Relaxed point defects in HfC4Al4 (P-3m1)

Each is one defect in a periodic cell, named by the atoms that it adds and removes. Nearby atoms may have rearranged, and its site needn't be the most stable one. Unless it was free, the lattice is the bulk crystal's, which may come from another functional.

One Al vacancy (Al35C36Hf9), relaxed in r2SCAN:
80
Lattice="-9.9942 0 0 4.9971 -8.6553 0 14.9914 -8.6553 10.9365" pbc="T T T"
Hf 3.297 -5.771 0.026
Hf -4.975 -2.899 0
Hf 1.668 -2.948 0.009
Hf -9.909 -0.092 0.02
C 1.701 -1.083 1.232
C 0 -9.631 1.354
C 3.364 -9.629 1.363
C 1.707 -6.75 1.375
C -3.316 -3.859 1.373
C 0.023 -3.872 1.37
C 3.358 -3.886 1.386
C 5.18 -6.789 1.593
Al 3.256 -7.77 2.319
Al 0.086 -7.734 2.261
Al 1.679 -4.822 2.303
Al -4.98 -4.702 2.329
Al -1.64 -4.722 2.272
Al -6.687 -1.915 2.266
Al -3.318 -1.928 2.276
Al 0.039 -1.934 2.266
C 5.971 -7.238 2.607
C 6.549 -7.593 3.735
C 1.659 -10.568 4.207
C 5 -10.553 4.204
C 8.294 -10.528 4.204
C -0.05 -7.687 4.189
C 3.303 -7.69 4.238
C -1.683 -4.805 4.2
C 1.659 -4.802 4.226
C 4.977 -4.767 4.25
Al -0.009 -9.614 4.535
Al 6.637 -9.558 4.51
Al -1.707 -6.72 4.511
Al 0.002 -3.839 4.547
Al 3.323 -9.618 4.554
Al 1.632 -6.719 4.559
Al 4.903 -6.666 4.626
Al -3.338 -3.827 4.56
Al 3.301 -3.811 4.557
Al 6.658 -13.46 6.391
Al 13.32 -13.455 6.38
Al 9.985 -13.411 6.401
Al 4.989 -10.575 6.373
Al 8.32 -10.553 6.375
Al 11.654 -10.565 6.386
Al 3.29 -7.71 6.395
Al 9.971 -7.696 6.378
C 4.993 -12.499 6.711
C 8.31 -12.476 6.728
C 11.663 -12.489 6.714
C 3.33 -9.619 6.716
C 6.648 -9.575 6.675
C 9.988 -9.609 6.7
C 1.639 -6.73 6.716
C 4.967 -6.71 6.711
C 8.295 -6.733 6.683
Al 6.632 -7.667 6.795
Al 16.665 -15.407 8.645
Al 11.691 -12.477 8.636
Al 14.993 -12.509 8.643
Al 6.665 -9.691 8.643
Al 10.015 -9.623 8.631
Al 13.351 -9.632 8.646
Al 9.926 -15.382 8.685
Al 13.382 -15.387 8.675
Al 8.345 -12.499 8.656
C 5.009 -10.603 9.535
C 8.353 -10.587 9.532
C 6.674 -7.702 9.518
C 6.69 -13.499 9.573
C 10.028 -13.486 9.58
C 13.335 -13.484 9.559
C 11.679 -10.585 9.553
C 3.349 -7.703 9.581
C 10.006 -7.699 9.558
Hf 11.647 -14.366 10.849
Hf 15.058 -14.429 10.92
Hf 13.341 -11.548 10.927
Hf 8.325 -8.796 10.911
Hf 11.692 -8.676 10.898
